Relaxed structures: P63mc GaN(11-20) on P21/m HfS3(001)

2 cells of GaN(11-20) on 3 of HfS3(001), with [0001] along [100]; the film is strained by −1.7% and −2.3% in the plane and +1.5% along its normal. The learned potential PET-MAD placed the film on the substrate, for up to three pairs of terminations. DFT then relaxed up to 6 Å on each side of the interface, with the rest of the substrate held and the rest of the film rigid, and the same atoms of each slab alone.

The interface (48 Ga, 18 Hf, 48 N and 54 S atoms), relaxed in r2SCAN+rVV10:
168
Lattice="0 5.0957 0 -10.7726 0 0 0 0 57.6" pbc="T T F"
S -9.88 1.917 6.692
S -6.289 1.917 6.692
S -2.698 1.917 6.692
S -9.873 4.937 6.683
S -6.282 4.937 6.683
S -2.692 4.937 6.683
Hf -8.081 0.877 8.241
Hf -4.49 0.877 8.241
Hf -0.899 0.877 8.241
S -8.081 3.425 9.142
S -4.49 3.425 9.142
S -0.899 3.425 9.142
S -9.876 0.874 10.09
S -6.285 0.874 10.09
S -2.694 0.874 10.09
Hf -9.875 3.424 10.987
Hf -6.284 3.424 10.987
Hf -2.693 3.424 10.987
S -8.079 2.38 12.532
S -4.489 2.38 12.532
S -0.898 2.38 12.532
S -8.079 4.452 12.548
S -4.489 4.452 12.548
S -0.898 4.452 12.548
S -9.875 1.025 15.59
S -6.284 1.025 15.59
S -2.693 1.025 15.59
S -9.875 3.098 15.605
S -6.284 3.098 15.605
S -2.693 3.098 15.605
Hf -8.079 2.054 17.151
Hf -4.489 2.054 17.151
Hf -0.898 2.054 17.151
S -8.079 4.603 18.052
S -4.489 4.603 18.052
S -0.898 4.603 18.052
S -9.875 2.053 19.004
S -6.284 2.053 19.004
S -2.693 2.053 19.004
Hf -9.875 4.602 19.906
Hf -6.284 4.602 19.906
Hf -2.693 4.602 19.906
S -8.079 0.535 21.466
S -4.489 0.535 21.466
S -0.898 0.535 21.466
S -8.079 3.558 21.451
S -4.489 3.558 21.451
S -0.898 3.558 21.451
S -9.875 2.203 24.509
S -6.284 2.203 24.509
S -2.693 2.203 24.509
S -9.875 4.276 24.524
S -6.284 4.276 24.524
S -2.693 4.276 24.524
Hf -8.079 3.232 26.069
Hf -4.489 3.232 26.069
Hf -0.898 3.232 26.069
S -8.084 0.696 26.976
S -4.495 0.695 26.959
S -0.88 0.664 26.965
S -9.873 3.227 27.933
S -6.287 3.245 27.926
S -2.688 3.221 27.916
Hf -9.869 0.67 28.845
Hf -6.289 0.72 28.824
Hf -2.687 0.657 28.797
S -0.91 1.798 30.239
S -8.038 4.706 30.331
S -4.516 4.694 30.262
S -4.411 1.671 30.411
S -8.127 1.681 30.488
S -0.912 4.836 30.551
N -5.855 2.4 33.199
N -0.429 2.398 33.179
N -9.331 4.948 33.192
N -3.959 4.95 33.216
Ga -0.267 4.228 33.31
Ga -9.507 1.67 33.368
Ga -4.156 1.671 33.376
Ga -5.643 4.204 33.414
Ga -6.699 1.78 34.793
Ga -1.295 1.779 34.763
N -8.503 2.402 34.82
N -3.109 2.399 34.804
Ga -8.486 4.328 34.779
Ga -3.079 4.327 34.785
N -1.272 4.946 34.789
N -6.675 4.95 34.83
Ga -9.383 1.772 36.439
Ga -3.985 1.772 36.435
N -5.809 2.39 36.429
N -0.433 2.389 36.418
Ga -5.785 4.321 36.447
Ga -0.403 4.32 36.422
N -9.354 4.939 36.425
N -3.961 4.937 36.427
Ga -6.679 1.776 38.035
Ga -1.29 1.775 38.03
N -8.5 2.394 38.037
N -3.111 2.393 38.037
Ga -8.489 4.324 38.032
Ga -3.096 4.323 38.035
N -6.668 4.942 38.041
N -1.276 4.94 38.031
Ga -9.37 1.775 39.645
Ga -3.984 1.775 39.645
N -5.806 2.391 39.645
N -0.42 2.391 39.645
Ga -5.794 4.323 39.645
Ga -0.408 4.323 39.645
N -9.357 4.939 39.645
N -3.97 4.939 39.645
Ga -6.677 1.775 41.26
Ga -1.29 1.775 41.26
N -8.499 2.391 41.26
N -3.113 2.391 41.26
Ga -8.488 4.323 41.26
Ga -3.101 4.323 41.26
N -6.663 4.939 41.26
N -1.277 4.939 41.26
Ga -9.37 1.775 42.875
Ga -3.984 1.775 42.875
N -5.806 2.391 42.875
N -0.42 2.391 42.875
Ga -5.794 4.323 42.875
Ga -0.408 4.323 42.875
N -9.357 4.939 42.874
N -3.97 4.939 42.874
Ga -6.677 1.775 44.49
Ga -1.29 1.775 44.49
N -8.499 2.391 44.49
N -3.113 2.391 44.49
Ga -8.488 4.323 44.489
Ga -3.101 4.323 44.489
N -6.663 4.939 44.489
N -1.277 4.939 44.489
Ga -9.37 1.775 46.105
Ga -3.984 1.775 46.105
N -5.806 2.391 46.105
N -0.42 2.391 46.105
Ga -5.794 4.323 46.104
Ga -0.408 4.323 46.104
N -9.357 4.939 46.104
N -3.97 4.939 46.104
Ga -6.683 1.767 47.696
Ga -1.297 1.767 47.696
N -8.509 2.382 47.723
N -3.123 2.382 47.723
Ga -8.48 4.315 47.696
Ga -3.094 4.315 47.696
N -6.655 4.931 47.723
N -1.269 4.931 47.723
N -5.809 2.388 49.328
N -0.423 2.388 49.328
N -9.354 4.936 49.329
N -3.968 4.936 49.329
Ga -9.387 1.77 49.368
Ga -4.001 1.77 49.368
Ga -5.776 4.316 49.368
Ga -0.389 4.316 49.368
Ga -6.854 1.64 50.736
Ga -1.467 1.64 50.736
Ga -8.307 4.187 50.736
Ga -2.921 4.187 50.736
N -8.534 2.385 50.971
N -3.147 2.385 50.971
N -6.629 4.935 50.971
N -1.243 4.935 50.971

The strained slab of P63mc GaN(11-20) alone (48 Ga and 48 N atoms), relaxed in r2SCAN+rVV10:
96
Lattice="0 5.0957 0 -10.7726 0 0 0 0 32" pbc="T T F"
N -5.831 2.392 7.103
N -0.444 2.392 7.103
N -9.324 4.94 7.102
N -3.938 4.94 7.102
Ga -9.535 1.649 7.319
Ga -4.149 1.649 7.319
Ga -5.619 4.197 7.319
Ga -0.233 4.197 7.319
Ga -6.687 1.774 8.7
Ga -1.301 1.774 8.7
N -8.495 2.395 8.742
N -3.109 2.395 8.742
Ga -8.468 4.322 8.7
Ga -3.082 4.322 8.7
N -6.66 4.943 8.741
N -1.274 4.943 8.741
N -5.811 2.385 10.35
N -0.425 2.385 10.35
N -9.344 4.933 10.349
N -3.958 4.934 10.349
Ga -9.373 1.768 10.368
Ga -3.987 1.769 10.369
Ga -5.782 4.316 10.368
Ga -0.396 4.316 10.368
Ga -6.673 1.773 11.961
Ga -1.287 1.773 11.961
N -8.495 2.391 11.966
N -3.108 2.391 11.966
Ga -8.482 4.321 11.961
Ga -3.096 4.321 11.961
N -6.661 4.939 11.966
N -1.275 4.939 11.966
Ga -9.366 1.774 13.574
Ga -3.98 1.774 13.574
N -5.802 2.389 13.574
N -0.416 2.389 13.574
Ga -5.79 4.322 13.574
Ga -0.404 4.322 13.574
N -9.353 4.938 13.573
N -3.966 4.938 13.573
Ga -6.673 1.774 15.189
Ga -1.287 1.774 15.189
N -8.495 2.389 15.189
N -3.109 2.389 15.189
Ga -8.484 4.322 15.188
Ga -3.097 4.322 15.188
N -6.66 4.938 15.188
N -1.273 4.938 15.188
Ga -9.366 1.774 16.804
Ga -3.98 1.774 16.804
N -5.802 2.389 16.804
N -0.416 2.389 16.804
Ga -5.79 4.322 16.803
Ga -0.404 4.322 16.803
N -9.353 4.938 16.803
N -3.966 4.938 16.803
Ga -6.673 1.774 18.419
Ga -1.286 1.774 18.419
N -8.495 2.389 18.419
N -3.109 2.389 18.419
Ga -8.484 4.322 18.418
Ga -3.097 4.322 18.418
N -6.66 4.938 18.418
N -1.273 4.938 18.418
Ga -9.366 1.774 20.034
Ga -3.98 1.774 20.034
N -5.802 2.389 20.034
N -0.416 2.389 20.034
Ga -5.79 4.322 20.033
Ga -0.404 4.322 20.033
N -9.353 4.938 20.033
N -3.966 4.938 20.033
Ga -6.679 1.766 21.625
Ga -1.293 1.766 21.625
Ga -8.476 4.314 21.625
Ga -3.09 4.314 21.625
N -8.505 2.381 21.652
N -3.119 2.381 21.652
N -6.651 4.929 21.652
N -1.265 4.929 21.652
Ga -9.383 1.768 23.297
Ga -3.997 1.768 23.297
N -5.806 2.387 23.256
N -0.419 2.387 23.256
Ga -5.772 4.315 23.297
Ga -0.385 4.315 23.297
N -9.35 4.934 23.258
N -3.964 4.934 23.258
Ga -6.85 1.638 24.665
Ga -1.463 1.638 24.665
Ga -8.303 4.186 24.665
Ga -2.917 4.186 24.665
N -8.53 2.383 24.9
N -3.143 2.383 24.9
N -6.625 4.934 24.899
N -1.239 4.934 24.899
